Relaxed structures: arsenene on GeH

In the stack, the two sheets are strained by up to about 3% to share a cell.

The stack (As8Ge6H6), relaxed in r2SCAN+rVV10:
20
Lattice="7.0282 0 0 -3.5141 6.0866 0 0 0 21.957" pbc="T T F"
H 7.027 0 7.005
H 3.514 2.029 7.004
H -0.001 4.057 7.005
Ge 0 0 8.546
Ge 3.514 2.029 8.544
Ge 0 4.058 8.546
Ge 2.343 0.002 9.268
Ge 5.855 2.029 9.27
Ge 2.343 4.056 9.27
H 2.343 0.002 10.808
H 5.855 2.029 10.811
H 2.343 4.055 10.81
As 0.314 2.2 13.573
As 3.823 2.199 13.57
As -1.448 5.238 13.578
As 2.067 5.246 13.575
As 0.311 0.171 14.964
As 3.824 0.171 14.963
As -1.446 3.21 14.963
As 2.069 3.214 14.962
